Relaxed point defects in BeZnGe2As4 (I-42m)

Each is one defect in a periodic cell, named by the atoms that it adds and removes. Nearby atoms may have rearranged, and its site needn't be the most stable one. Unless it was free, the lattice is the bulk crystal's, which may come from another functional.

One interstitial As atom (As25Be6Ge12Zn6, charge -2, atomic moments summing to 0.5 μB), loosely relaxed in r2SCAN:
49
Lattice="2.7682 -8.3047 -5.4937 2.7682 8.3047 -5.4937 8.3047 -2.7682 5.4937" pbc="T T T"
Ge 5.616 -2.69 -8.116
As 4.179 -3.977 -6.65
As 7.082 -1.363 -6.703
As 4.131 1.528 -6.735
Be 2.794 -8.254 -5.52
Zn 5.62 -5.517 -5.489
Be 2.847 -2.683 -5.462
Be 8.339 -2.728 -5.453
Be 8.28 2.801 -5.48
Zn 5.566 0.049 -5.446
Be 2.781 2.777 -5.427
Zn 5.52 5.555 -5.448
As 4.126 -6.945 -4.233
As 6.97 -3.986 -4.184
As 12.637 -3.971 -4.158
As 4.101 -1.399 -4.159
As 9.684 -1.407 -4.212
As 7.004 1.511 -4.168
As 4.087 4.102 -4.139
Ge 2.808 -5.498 -2.757
Ge 5.537 -2.717 -2.752
Ge 5.564 -8.237 -2.736
Ge 8.229 -5.412 -2.707
Ge 11.126 -2.707 -2.723
Ge 2.785 -0.038 -2.702
Ge 8.324 0.013 -2.74
Ge 5.498 2.74 -2.684
Ge 8.22 5.506 -2.7
As 9.722 -9.801 -1.286
As 4.23 -4.17 -1.252
As 9.834 -4.233 -1.309
As 1.293 -1.327 -1.261
As 6.898 -1.317 -1.258
As 6.839 -6.805 -1.221
As 4.232 1.238 -1.213
As 9.788 1.318 -1.238
As 6.807 4.218 -1.245
Zn 8.351 -2.864 -0.065
Zn 8.461 2.934 -0.052
Zn 8.369 -8.263 -0.028
Be 5.621 -0.049 0.09
As 6.431 1.82 0.956
As 9.833 -6.799 1.243
As 9.971 -1.562 1.179
As 6.833 -4.213 1.293
As 4.215 -1.272 1.303
Ge 7.635 -0.831 1.898
As 8.639 1.278 2.113
Ge 8.31 -5.557 2.723

One interstitial Ge atom (As24Be6Ge13Zn6, charge +2), relaxed in r2SCAN:
49
Lattice="2.7682 -8.3047 -5.4937 2.7682 8.3047 -5.4937 8.3047 -2.7682 5.4937" pbc="T T T"
Ge 5.536 2.777 -8.228
Ge 5.676 -2.697 -8.082
As 4.054 -4.09 -6.706
As 7.068 -1.325 -6.656
As 4.081 1.466 -6.748
Zn 5.528 -5.544 -5.455
Zn 11.023 0.024 -5.45
Be 8.273 -2.732 -5.44
Zn 5.512 0.041 -5.445
As 4.048 -7 -4.208
As 6.978 -4.068 -4.198
As 4.084 -1.457 -4.205
As 9.596 -1.446 -4.175
As 7.001 1.475 -4.209
As 4.126 4.099 -4.199
As 12.56 -4.06 -4.141
Ge 5.556 -8.258 -2.754
Ge 8.234 -0.031 -2.752
Ge 5.522 2.734 -2.757
Ge 8.303 -5.484 -2.717
Ge 5.521 -2.77 -2.73
Ge 11.039 -2.746 -2.697
Ge 2.805 -0.018 -2.71
As 9.765 1.329 -1.375
As 6.718 4.333 -1.351
As 6.855 -6.829 -1.267
As 4.216 -4.224 -1.255
As 1.309 -1.307 -1.268
As 9.628 -9.858 -1.159
As 9.759 -4.203 -1.232
As 6.821 -1.316 -1.244
As 4.221 1.339 -1.248
Zn 8.199 2.936 -0.244
Be 5.53 -5.534 -0.018
Be 11.061 -5.514 0.016
Zn 8.277 -2.763 -0.004
Zn 2.788 -2.737 -0.026
Be 5.534 0.016 -0.029
Be 11.072 -0.013 -0.01
Be 11.076 5.508 -0.01
As 9.772 -6.859 1.269
As 6.822 -4.213 1.264
As 9.733 -1.362 1.339
As 4.223 -1.269 1.26
As 6.825 1.307 1.332
Ge 9.544 1.519 1.288
Ge 8.341 -5.481 2.687
Ge 5.5 -2.755 2.704
Ge 8.2 -0.143 2.909

One interstitial Ge atom (As24Be6Ge13Zn6, charge +1, atomic moments summing to 0.5 μB), relaxed in r2SCAN:
49
Lattice="2.7682 -8.3047 -5.4937 2.7682 8.3047 -5.4937 8.3047 -2.7682 5.4937" pbc="T T T"
Ge 5.535 2.775 -8.232
Ge 5.681 -2.705 -8.121
As 4.071 1.462 -6.757
As 4.054 -4.09 -6.719
As 7.063 -1.332 -6.671
Zn 5.536 -5.538 -5.467
Be 2.773 2.759 -5.503
Be 8.28 -2.733 -5.449
Zn 5.515 0.045 -5.448
Zn 11.022 0.023 -5.448
As 4.056 -7 -4.213
As 6.982 -4.061 -4.198
As 4.085 -1.456 -4.202
As 9.593 -1.441 -4.173
As 7.012 1.474 -4.205
As 4.15 4.066 -4.181
As 12.536 -4.039 -4.13
Ge 8.238 -0.03 -2.761
Ge 5.531 2.696 -2.772
Ge 8.254 5.531 -2.775
Ge 5.557 -8.258 -2.748
Ge 8.296 -5.478 -2.728
Ge 5.525 -2.765 -2.734
Ge 11.017 -2.728 -2.72
Ge 2.796 -0.033 -2.713
As 9.761 1.329 -1.37
As 6.707 4.3 -1.356
As 6.854 -6.824 -1.265
As 4.219 -4.219 -1.261
As 1.3 -1.318 -1.259
As 4.221 1.323 -1.253
As 9.75 -4.188 -1.239
As 6.819 -1.307 -1.237
As 9.616 -9.873 -1.148
Zn 8.202 2.938 -0.218
Be 5.531 -5.528 -0.015
Be 11.065 -5.505 0.001
Zn 2.783 -2.751 -0.016
Zn 8.288 -2.739 0.01
Be 5.536 0.024 -0.013
Be 11.063 5.502 -0.002
As 9.776 -6.852 1.262
As 6.828 -4.206 1.267
As 4.224 -1.273 1.268
As 6.826 1.341 1.326
Ge 9.584 1.525 1.311
As 9.748 -1.346 1.359
Ge 8.336 -5.491 2.691
Ge 8.182 -0.138 2.9

As in place of one Be atom (As25Be5Ge12Zn6, charge +3), loosely relaxed in r2SCAN:
48
Lattice="2.7682 -8.3047 -5.4937 2.7682 8.3047 -5.4937 8.3047 -2.7682 5.4937" pbc="T T T"
Ge 5.609 -2.81 -8.185
Ge 8.365 -0.061 -8.171
Ge 5.484 2.822 -8.169
As 4.065 -4.069 -6.755
As 6.987 -1.442 -6.718
As 4.08 1.455 -6.729
Zn 5.588 -5.497 -5.59
Be 8.29 -2.785 -5.499
Zn 5.531 0.009 -5.462
Be 8.287 2.753 -5.522
Zn 11.015 0.034 -5.384
Zn 5.57 5.504 -5.397
As 6.982 -4.085 -4.213
As 4.07 -1.471 -4.229
As 9.576 -1.472 -4.212
As 7.002 1.456 -4.227
As 4.07 4.06 -4.218
As 4.199 -6.878 -4.099
As 12.405 -4.2 -4.104
Ge 8.308 -5.527 -2.758
Ge 5.535 -2.758 -2.754
Ge 8.277 -0.007 -2.751
Ge 2.826 0.071 -2.815
Ge 10.994 2.722 -2.812
Ge 5.551 2.758 -2.771
Ge 8.268 5.453 -2.8
Ge 11.013 -2.704 -2.69
As 9.65 -9.646 -1.373
As 1.419 -1.416 -1.393
As 6.869 -6.836 -1.262
As 4.23 -4.196 -1.259
As 9.749 -4.229 -1.263
As 6.838 -1.316 -1.272
As 4.25 1.314 -1.282
As 9.751 1.296 -1.286
As 6.819 4.225 -1.276
Zn 8.253 2.723 -0.1
Be 11.062 -5.525 -0.019
Zn 8.301 -2.756 -0.025
Be 5.547 -0.004 -0.031
Be 11.065 0.016 -0.026
As 11.071 5.533 -0.002
As 6.844 -4.229 1.219
As 9.764 -1.308 1.231
As 9.776 -6.837 1.272
As 4.255 -1.298 1.278
As 6.831 1.312 1.266
Ge 8.37 0.049 2.678

As in place of one Be atom (As25Be5Ge12Zn6, charge +1), relaxed in r2SCAN:
48
Lattice="2.7682 -8.3047 -5.4937 2.7682 8.3047 -5.4937 8.3047 -2.7682 5.4937" pbc="T T T"
Ge 5.558 -2.818 -8.153
Ge 8.372 -0.029 -8.155
Ge 5.541 2.807 -8.165
As 4.042 -4.123 -6.733
As 7.01 -1.453 -6.72
As 4.084 1.468 -6.719
Zn 5.565 -5.524 -5.525
Be 8.308 -2.776 -5.479
Zn 5.557 0.01 -5.493
Be 8.302 2.75 -5.512
Zn 11.059 -0.004 -5.417
Zn 5.55 5.489 -5.437
As 4.11 -1.477 -4.273
As 7.009 -4.085 -4.206
As 9.613 -1.475 -4.189
As 7.002 1.46 -4.218
As 4.053 4.076 -4.209
As 4.232 -6.879 -4.025
As 12.361 -4.249 -4.006
Ge 5.543 -2.768 -2.757
Ge 2.832 0.027 -2.847
Ge 5.548 2.782 -2.763
Ge 8.307 -5.545 -2.741
Ge 8.307 0.008 -2.743
Ge 11.016 -2.75 -2.642
As 9.583 -9.587 -1.489
As 1.499 -1.468 -1.461
As 6.833 -1.299 -1.279
As 4.224 1.328 -1.306
As 9.778 1.329 -1.284
As 6.839 4.266 -1.298
As 6.884 -6.846 -1.217
As 4.262 -4.206 -1.232
As 9.713 -4.223 -1.211
Be 5.51 0.007 -0.052
Zn 8.27 2.767 -0.094
Be 11.06 -5.544 -0.015
Zn 8.252 -2.753 0.006
Be 11.059 0.014 -0.014
As 11.057 5.522 -0.016
As 6.82 -4.228 1.248
As 4.176 -1.27 1.216
As 9.75 -1.306 1.232
As 6.807 1.342 1.207
As 9.804 -6.892 1.255
Ge 5.467 -2.765 2.643
Ge 8.303 0.061 2.65
Ge 8.294 -5.571 2.668

As in place of one Zn atom (As25Be6Ge12Zn5, charge +3), relaxed in r2SCAN:
48
Lattice="2.7682 -8.3047 -5.4937 2.7682 8.3047 -5.4937 8.3047 -2.7682 5.4937" pbc="T T T"
Ge 5.462 -2.795 -8.268
As 4.068 -4.115 -6.78
As 7.025 -1.471 -6.798
As 4.058 1.485 -6.788
Zn 5.54 -5.521 -5.505
As 5.541 0.005 -5.468
Zn 5.526 5.543 -5.494
Be 8.325 -2.764 -5.42
Be 2.733 2.753 -5.415
As 4.079 -6.99 -4.252
As 12.544 -4.077 -4.252
As 7.008 -4.096 -4.224
As 4.023 -1.512 -4.187
As 9.669 -1.434 -4.205
As 7.052 1.512 -4.175
As 4.07 4.096 -4.216
Ge 5.569 -8.233 -2.789
Ge 8.325 -5.555 -2.774
Ge 2.847 -5.505 -2.785
Ge 11.058 -2.85 -2.772
Ge 5.615 -2.785 -2.731
Ge 8.347 -0.065 -2.692
Ge 2.734 0.055 -2.716
Ge 5.469 2.802 -2.704
Ge 8.292 5.549 -2.735
As 9.755 -9.757 -1.27
As 6.874 -6.843 -1.278
As 4.224 -4.182 -1.277
As 9.726 -4.229 -1.273
As 1.315 -1.322 -1.27
As 4.221 1.309 -1.25
As 9.788 1.309 -1.269
As 6.834 4.242 -1.263
As 6.837 -1.31 -1.234
Be 11.065 -5.552 -0.11
Be 5.545 -5.524 -0.113
Zn 8.345 -8.277 -0.013
Zn 8.258 -2.815 0.017
Be 5.513 -0.004 0.005
Zn 8.298 2.756 0.007
As 9.794 -6.821 1.288
As 6.783 -4.269 1.304
As 4.204 -1.327 1.281
As 9.716 -1.343 1.276
As 6.844 1.297 1.254
Ge 8.31 -5.531 2.742
Ge 8.275 -0.013 2.731
Be 8.306 -2.758 5.454

Be in place of one As atom (As23Be7Ge12Zn6, charge +1), loosely relaxed in r2SCAN:
48
Lattice="2.7682 -8.3047 -5.4937 2.7682 8.3047 -5.4937 8.3047 -2.7682 5.4937" pbc="T T T"
Ge 5.58 2.695 -8.258
Ge 5.622 -2.723 -8.161
Ge 8.234 0.037 -8.239
As 4.078 -4.111 -6.794
As 7.085 -1.467 -6.677
As 4.088 1.535 -6.704
Zn 4.948 -6.109 -5.519
Zn 5.542 -0.003 -5.469
Zn 11.044 -0.046 -5.453
Be 8.3 2.771 -5.467
Be 8.23 -2.907 -5.373
Be 2.771 2.839 -5.415
As 6.788 -4.322 -4.298
As 4.093 -1.5 -4.276
As 12.867 -3.767 -4.163
As 9.587 -1.509 -4.187
As 6.996 1.458 -4.194
As 4.123 4.135 -4.193
Be 3.76 -7.337 -3.901
Ge 8.276 -5.551 -2.767
Ge 5.523 -2.83 -2.776
Ge 2.82 -0.009 -2.821
Ge 11.134 -2.706 -2.694
Ge 8.317 0.012 -2.714
Ge 5.544 2.788 -2.705
As 9.742 -9.683 -1.382
As 1.371 -1.312 -1.362
As 6.843 -6.872 -1.27
As 4.2 -4.237 -1.277
As 9.778 -4.229 -1.321
As 6.832 -1.326 -1.304
As 4.186 1.318 -1.278
As 9.809 1.367 -1.272
As 6.882 4.282 -1.268
Be 0.276 0.304 -0.313
Be 11.041 -5.583 -0.004
Zn 8.326 -2.757 -0.022
Zn 2.801 -2.713 0.027
Be 5.557 0.044 -0.007
Zn 8.495 2.975 0.029
As 6.86 -4.21 1.238
As 9.772 -1.292 1.24
As 6.915 1.445 1.178
As 9.766 -6.906 1.264
As 4.232 -1.237 1.268
Ge 8.334 -5.53 2.702
Ge 5.535 -2.727 2.7
Ge 8.288 0.07 2.658

Be in place of one As atom (As23Be7Ge12Zn6, charge -1), loosely relaxed in r2SCAN:
48
Lattice="2.7682 -8.3047 -5.4937 2.7682 8.3047 -5.4937 8.3047 -2.7682 5.4937" pbc="T T T"
Ge 8.215 0.031 -8.287
Ge 5.565 2.66 -8.282
Ge 5.626 -2.722 -8.139
As 4.082 -4.123 -6.764
As 7.08 -1.457 -6.657
As 4.077 1.537 -6.66
Zn 4.946 -6.139 -5.526
Zn 5.553 0.01 -5.487
Zn 11.043 -0.033 -5.467
Be 8.229 -2.893 -5.415
Be 2.766 2.831 -5.439
As 6.799 -4.31 -4.273
As 4.094 -1.5 -4.28
As 9.592 -1.508 -4.17
As 7.003 1.471 -4.188
As 4.116 4.141 -4.176
As 12.891 -3.735 -4.131
Be 3.719 -7.358 -3.886
Ge 8.264 -5.557 -2.759
Ge 5.519 -2.833 -2.777
Ge 2.83 -0.014 -2.827
Ge 11.135 -2.692 -2.675
Ge 8.323 0.02 -2.713
Ge 5.55 2.792 -2.699
As 9.748 -9.687 -1.363
As 1.367 -1.305 -1.357
As 6.835 -6.899 -1.264
As 4.18 -4.238 -1.278
As 9.779 -4.234 -1.305
As 6.841 -1.328 -1.298
As 4.184 1.315 -1.268
As 9.808 1.38 -1.253
As 6.895 4.283 -1.253
Be 0.301 0.317 -0.351
Be 11.042 -5.594 -0.035
Be 5.531 -5.535 -0.036
Zn 8.328 -2.758 -0.032
Zn 2.812 -2.722 0.003
Be 5.565 0.037 -0.049
Zn 8.502 2.987 0.021
As 6.847 -4.222 1.235
As 6.909 1.446 1.191
As 9.766 -6.902 1.289
As 9.763 -1.286 1.261
As 4.243 -1.24 1.274
Ge 8.332 -5.526 2.687
Ge 5.544 -2.725 2.688
Ge 8.285 0.076 2.666

Be in place of one As atom (As23Be7Ge12Zn6, charge -2, atomic moments summing to 0.5 μB), loosely relaxed in r2SCAN:
48
Lattice="2.7682 -8.3047 -5.4937 2.7682 8.3047 -5.4937 8.3047 -2.7682 5.4937" pbc="T T T"
Ge 5.557 -2.735 -8.214
As 4.1 -4.091 -6.755
As 7.035 -1.454 -6.743
As 4.081 1.508 -6.738
Be 8.256 -2.823 -5.477
Zn 5.541 0.004 -5.517
Zn 11.071 0.007 -5.473
Zn 5.282 -5.8 -5.449
As 6.909 -4.189 -4.252
As 12.641 -3.961 -4.229
As 4.085 -1.466 -4.234
As 9.608 -1.486 -4.207
As 7.016 1.458 -4.233
As 4.087 4.107 -4.211
Be 4 -7.073 -4.067
Ge 5.429 -8.215 -2.854
Ge 2.863 -5.648 -2.852
Ge 5.527 -2.813 -2.755
Ge 2.796 0 -2.757
Ge 8.276 -5.558 -2.738
Ge 11.112 -2.743 -2.727
Ge 8.322 0.011 -2.746
Ge 5.552 2.768 -2.748
As 9.766 -9.735 -1.279
As 6.834 -6.892 -1.268
As 4.191 -4.231 -1.274
As 9.771 -4.226 -1.287
As 1.324 -1.287 -1.273
As 6.851 -1.318 -1.289
As 4.222 1.335 -1.265
As 9.773 1.352 -1.265
As 6.862 4.245 -1.273
Be 0.111 0.128 -0.115
Be 11.058 -5.563 -0.016
Be 5.548 -5.528 -0.042
Zn 8.312 -2.769 -0.004
Zn 2.802 -2.736 0.007
Be 5.538 -0.001 -0.027
Be 11.067 0.018 0.006
Zn 8.355 2.846 0.026
As 9.784 -6.875 1.3
As 6.842 -4.231 1.269
As 4.225 -1.27 1.298
As 9.766 -1.299 1.28
As 6.86 1.341 1.254
Ge 8.342 -5.528 2.722
Ge 5.545 -2.728 2.726
Ge 8.298 0.03 2.74

Be in place of one Ge atom (As24Be7Ge11Zn6, charge -2), relaxed in r2SCAN:
48
Lattice="2.7682 -8.3047 -5.4937 2.7682 8.3047 -5.4937 8.3047 -2.7682 5.4937" pbc="T T T"
Ge 5.537 -2.77 -8.238
As 4.161 1.559 -6.855
As 6.988 -1.434 -6.765
As 4.079 -4.08 -6.741
Be 2.814 -8.286 -5.474
Be 8.292 -2.76 -5.503
Zn 5.476 0.035 -5.534
Zn 5.494 -5.588 -5.438
As 6.985 -4.08 -4.218
As 12.529 -4.07 -4.215
As 4.081 -1.465 -4.223
As 9.629 -1.451 -4.227
As 6.995 1.449 -4.238
As 4.071 4.079 -4.236
As 3.975 -6.922 -4.125
Ge 5.493 -8.257 -2.791
Be 2.769 -5.54 -2.76
Ge 8.307 -0.005 -2.752
Ge 5.534 2.764 -2.766
Ge 8.3 -5.525 -2.734
Ge 5.484 -2.824 -2.712
Ge 11.115 -2.715 -2.709
Ge 2.773 -0.021 -2.741
As 4.137 -4.33 -1.368
As 6.845 -6.856 -1.265
As 9.779 -4.209 -1.272
As 1.309 -1.326 -1.261
As 6.837 -1.329 -1.278
As 4.219 1.326 -1.266
As 9.768 1.318 -1.275
As 6.842 4.227 -1.272
As 9.764 -9.756 -1.245
Zn 2.819 -2.811 -0.053
Zn 8.351 -8.238 0.043
Be 11.024 -5.562 0.023
Be 5.506 -5.504 -0.049
Zn 8.303 -2.774 0.005
Be 5.528 -0.012 -0.013
Be 11.091 -0.042 -0.045
Zn 8.306 2.766 0.003
As 6.845 -4.245 1.274
As 4.21 -1.317 1.276
As 9.771 -1.313 1.282
As 6.838 1.306 1.283
As 9.868 -6.926 1.37
Ge 8.358 -5.575 2.7
Ge 5.552 -2.762 2.743
Ge 8.309 -0.002 2.76

Zn in place of one As atom (As23Be6Ge12Zn7, charge +1), relaxed in r2SCAN:
48
Lattice="2.7682 -8.3047 -5.4937 2.7682 8.3047 -5.4937 8.3047 -2.7682 5.4937" pbc="T T T"
Zn 6.307 0.782 -9.297
Ge 5.607 -2.791 -8.131
As 4.028 -4.096 -6.722
As 7.053 -1.457 -6.688
As 4.07 1.508 -6.692
Zn 5.691 -5.401 -5.641
Zn 5.536 -0.001 -5.482
Zn 11.017 0.007 -5.458
Be 8.262 2.739 -5.529
Zn 5.561 5.523 -5.459
Be 8.296 -2.811 -5.431
Be 2.75 2.792 -5.447
As 4.08 -1.471 -4.222
As 9.604 -1.468 -4.174
As 6.99 1.445 -4.188
As 4.086 4.087 -4.169
As 6.977 -4.101 -4.118
As 12.685 -3.932 -4.071
Ge 5.548 -8.38 -2.831
Ge 2.679 -5.522 -2.82
Ge 2.774 -0.003 -2.779
Ge 11.032 2.754 -2.783
Ge 8.286 5.502 -2.77
Ge 8.294 -5.573 -2.685
Ge 5.489 -2.772 -2.697
Ge 11.047 -2.706 -2.653
Ge 8.3 0 -2.712
Ge 5.55 2.761 -2.716
As 9.698 -9.714 -1.301
As 6.796 -6.908 -1.283
As 4.156 -4.265 -1.289
As 1.352 -1.369 -1.324
As 9.761 -4.228 -1.245
As 6.851 -1.324 -1.248
As 4.226 1.258 -1.248
As 9.775 1.33 -1.242
As 6.852 4.238 -1.229
Be 10.816 5.279 -0.408
Be 11.038 -5.537 0.025
Zn 8.293 -2.787 0.018
Be 5.583 -0.002 0.014
Zn 8.373 2.838 0.003
As 9.699 -6.825 1.26
As 6.811 -4.251 1.257
As 4.282 -1.34 1.261
As 9.75 -1.313 1.278
As 6.884 1.367 1.291
Ge 8.307 -0.005 2.731

Zn in place of one As atom (As23Be6Ge12Zn7, charge +3), relaxed in r2SCAN:
48
Lattice="2.7682 -8.3047 -5.4937 2.7682 8.3047 -5.4937 8.3047 -2.7682 5.4937" pbc="T T T"
Zn 6.262 0.717 -9.247
Ge 5.599 -2.806 -8.153
Ge 5.46 2.82 -8.241
As 4.025 -4.09 -6.743
As 7.046 -1.447 -6.721
As 4.075 1.507 -6.722
Zn 5.688 -5.4 -5.647
Zn 5.535 -0.002 -5.456
Be 8.276 2.752 -5.469
Be 8.311 -2.823 -5.4
Zn 11.016 -0.026 -5.441
Be 2.743 2.811 -5.412
Zn 5.528 5.525 -5.449
As 4.078 -1.468 -4.224
As 9.586 -1.466 -4.183
As 6.991 1.448 -4.192
As 4.094 4.076 -4.18
As 6.969 -4.096 -4.137
As 12.656 -3.959 -4.087
Ge 5.601 -8.374 -2.759
Ge 2.774 0.001 -2.78
Ge 11.039 2.747 -2.772
Ge 8.279 5.51 -2.763
Ge 8.32 -5.557 -2.701
Ge 5.498 -2.756 -2.706
Ge 11.036 -2.711 -2.668
Ge 8.285 0 -2.713
Ge 5.543 2.75 -2.716
As 9.695 -9.7 -1.325
As 6.816 -6.863 -1.284
As 4.193 -4.253 -1.283
As 1.356 -1.373 -1.338
As 6.849 -1.323 -1.251
As 4.224 1.255 -1.257
As 9.781 1.314 -1.266
As 6.844 4.24 -1.253
As 9.762 -4.22 -1.25
Be 10.79 5.261 -0.401
Be 11.048 -5.536 0.043
Zn 8.298 -2.774 0.02
Be 5.574 0.007 0.028
Zn 8.356 2.815 -0.007
As 9.719 -6.853 1.227
As 4.26 -1.329 1.229
As 6.832 -4.232 1.254
As 9.759 -1.317 1.265
As 6.885 1.362 1.277
Ge 8.315 -0.001 2.72

Zn in place of one As atom (As23Be6Ge12Zn7, charge -1), relaxed in r2SCAN:
48
Lattice="2.7682 -8.3047 -5.4937 2.7682 8.3047 -5.4937 8.3047 -2.7682 5.4937" pbc="T T T"
Ge 5.588 -2.715 -8.201
Ge 8.296 0.01 -8.228
Ge 5.549 2.743 -8.222
As 4.054 -4.06 -6.8
As 7.04 -1.473 -6.682
As 4.061 1.508 -6.68
Zn 5.34 -5.737 -5.642
Zn 5.539 0.001 -5.49
Be 8.23 -2.877 -5.447
Zn 11.064 -0.035 -5.426
As 4.084 -1.492 -4.252
As 6.852 -4.246 -4.229
As 12.739 -3.867 -4.198
As 9.582 -1.515 -4.184
As 7.016 1.459 -4.221
As 4.088 4.114 -4.197
Zn 3.938 -7.139 -4.104
Ge 2.796 -0.015 -2.802
Ge 8.276 -5.571 -2.735
Ge 5.506 -2.817 -2.74
Ge 11.113 -2.723 -2.702
Ge 8.313 0.004 -2.728
Ge 5.565 2.78 -2.749
As 9.728 -9.708 -1.336
As 9.769 -4.231 -1.293
As 1.345 -1.327 -1.332
As 6.844 -1.329 -1.286
As 4.248 1.288 -1.312
As 9.778 1.354 -1.264
As 6.869 4.252 -1.265
As 6.875 -6.887 -1.214
As 4.196 -4.204 -1.217
Be 11.029 -5.573 -0.01
Be 5.551 -5.532 -0.026
Zn 8.31 -2.775 -0.013
Zn 2.797 -2.714 0.045
Be 5.562 0.006 -0.027
Be 11.049 0.032 0.032
Zn 8.422 2.905 0.02
As 6.88 1.393 1.219
As 9.756 -6.878 1.315
As 6.84 -4.231 1.263
As 4.254 -1.269 1.306
As 9.752 -1.301 1.268
Ge 8.317 -5.537 2.701
Ge 5.54 -2.743 2.706
Ge 8.283 0.038 2.691
Be 8.413 -2.644 5.176

Zn in place of one As atom (As23Be6Ge12Zn7, charge -3), relaxed in r2SCAN:
48
Lattice="2.7682 -8.3047 -5.4937 2.7682 8.3047 -5.4937 8.3047 -2.7682 5.4937" pbc="T T T"
Ge 5.535 -2.753 -8.225
As 7.017 -1.46 -6.757
As 4.091 1.506 -6.759
As 4.11 -4.076 -6.72
Be 2.777 -2.753 -5.477
Be 8.301 -2.774 -5.494
Zn 5.553 0.018 -5.52
Zn 5.509 -5.549 -5.414
Zn 3.974 -7.105 -4.413
As 7.015 -4.069 -4.184
As 12.53 -4.043 -4.223
As 9.644 -1.457 -4.22
As 4.099 -1.425 -4.188
As 7.056 1.447 -4.244
As 4.065 4.081 -4.202
Ge 5.452 -8.219 -2.893
Ge 2.881 -5.607 -2.899
Ge 8.337 0.013 -2.759
Ge 5.547 2.734 -2.758
Ge 8.3 -5.56 -2.701
Ge 5.543 -2.773 -2.715
Ge 11.107 -2.739 -2.738
Ge 2.765 0.001 -2.695
As 9.745 -9.781 -1.264
As 6.829 -6.889 -1.265
As 4.204 -4.219 -1.271
As 9.79 -4.206 -1.266
As 1.264 -1.311 -1.254
As 6.872 -1.289 -1.262
As 9.768 1.343 -1.272
As 6.85 4.223 -1.279
As 4.214 1.347 -1.215
Be 5.558 -5.526 -0.051
Be 10.982 5.476 -0.138
Zn 8.333 -8.275 0
Zn 2.763 -2.762 0.002
Zn 8.316 -2.77 0.021
Be 5.529 -0.014 0.013
Be 11.066 0 -0.006
Zn 8.291 2.78 0.027
As 9.784 -6.841 1.279
As 6.831 -4.236 1.271
As 4.21 -1.316 1.276
As 9.781 -1.306 1.307
As 6.846 1.298 1.311
Ge 8.336 -5.537 2.703
Ge 5.522 -2.739 2.716
Ge 8.304 -0.003 2.79

Zn in place of one As atom (As23Be6Ge12Zn7, charge +2, atomic moments summing to 0.6 μB), relaxed in r2SCAN:
48
Lattice="2.7682 -8.3047 -5.4937 2.7682 8.3047 -5.4937 8.3047 -2.7682 5.4937" pbc="T T T"
Zn 6.287 0.752 -9.284
Ge 5.453 2.799 -8.278
Ge 5.604 -2.799 -8.141
As 4.028 -4.093 -6.73
As 7.049 -1.452 -6.703
As 4.072 1.506 -6.707
Zn 5.688 -5.401 -5.641
Zn 5.535 -0.002 -5.469
Zn 11.013 -0.01 -5.451
Be 8.269 2.748 -5.497
Zn 5.544 5.525 -5.457
Be 8.303 -2.816 -5.415
Be 2.749 2.8 -5.428
As 4.078 -1.47 -4.224
As 9.593 -1.466 -4.177
As 6.99 1.447 -4.19
As 4.093 4.082 -4.174
As 6.975 -4.099 -4.128
As 12.67 -3.945 -4.077
Ge 5.572 -8.377 -2.795
Ge 2.776 0.001 -2.78
Ge 11.036 2.749 -2.778
Ge 8.282 5.505 -2.767
Ge 8.309 -5.565 -2.694
Ge 5.495 -2.763 -2.703
Ge 11.04 -2.709 -2.659
Ge 8.29 0.002 -2.711
Ge 5.547 2.754 -2.713
As 9.696 -9.707 -1.313
As 6.804 -6.884 -1.286
As 4.175 -4.259 -1.289
As 1.353 -1.369 -1.333
As 9.78 1.321 -1.254
As 9.76 -4.225 -1.246
As 6.85 -1.325 -1.249
As 4.224 1.257 -1.249
As 6.849 4.238 -1.239
Be 10.802 5.269 -0.399
Be 11.043 -5.537 0.034
Zn 8.298 -2.778 0.019
Be 5.579 0.002 0.021
Zn 8.367 2.824 -0.005
As 9.706 -6.839 1.24
As 4.271 -1.337 1.244
As 6.824 -4.24 1.255
As 9.755 -1.313 1.275
As 6.885 1.364 1.283
Ge 8.31 -0.001 2.727

Zn in place of one Ge atom (As24Be6Ge11Zn7, charge -2), relaxed in r2SCAN:
48
Lattice="2.7682 -8.3047 -5.4937 2.7682 8.3047 -5.4937 8.3047 -2.7682 5.4937" pbc="T T T"
Ge 5.535 -2.778 -8.236
Zn 5.527 2.761 -8.241
As 6.987 -1.439 -6.771
As 4.057 1.467 -6.768
As 4.074 -4.082 -6.737
Zn 5.514 -5.584 -5.46
Be 8.286 -2.764 -5.506
Zn 5.484 0.01 -5.515
As 4.05 -7.014 -4.21
As 6.98 -4.08 -4.216
As 12.531 -4.074 -4.212
As 4.087 -1.476 -4.205
As 9.618 -1.451 -4.234
As 7.005 1.451 -4.248
As 4.072 4.079 -4.242
Ge 5.514 -8.285 -2.8
Ge 8.322 0.012 -2.757
Ge 5.546 2.765 -2.776
Ge 8.284 -5.539 -2.739
Ge 5.518 -2.799 -2.696
Ge 11.079 -2.739 -2.723
Ge 2.781 -0.012 -2.738
As 6.822 -6.859 -1.281
As 4.23 -4.254 -1.277
As 9.755 -4.214 -1.293
As 1.32 -1.334 -1.271
As 6.865 -1.302 -1.279
As 4.24 1.331 -1.275
As 9.776 1.332 -1.281
As 6.843 4.226 -1.272
As 9.752 -9.762 -1.231
Zn 8.309 -8.246 0.016
Be 5.543 -5.503 -0.016
Be 11.028 -5.529 -0.004
Zn 2.823 -2.784 -0.024
Zn 8.304 -2.771 0.003
Be 0.04 -0.015 -0.01
Be 5.541 -0.006 -0.013
Be 11.053 -0.035 -0.018
Zn 8.308 2.768 0.003
As 9.78 -6.845 1.276
As 6.85 -4.229 1.291
As 4.235 -1.316 1.287
As 9.755 -1.311 1.299
As 6.843 1.307 1.287
Ge 8.349 -5.548 2.696
Ge 5.554 -2.763 2.75
Ge 8.295 -0.011 2.773
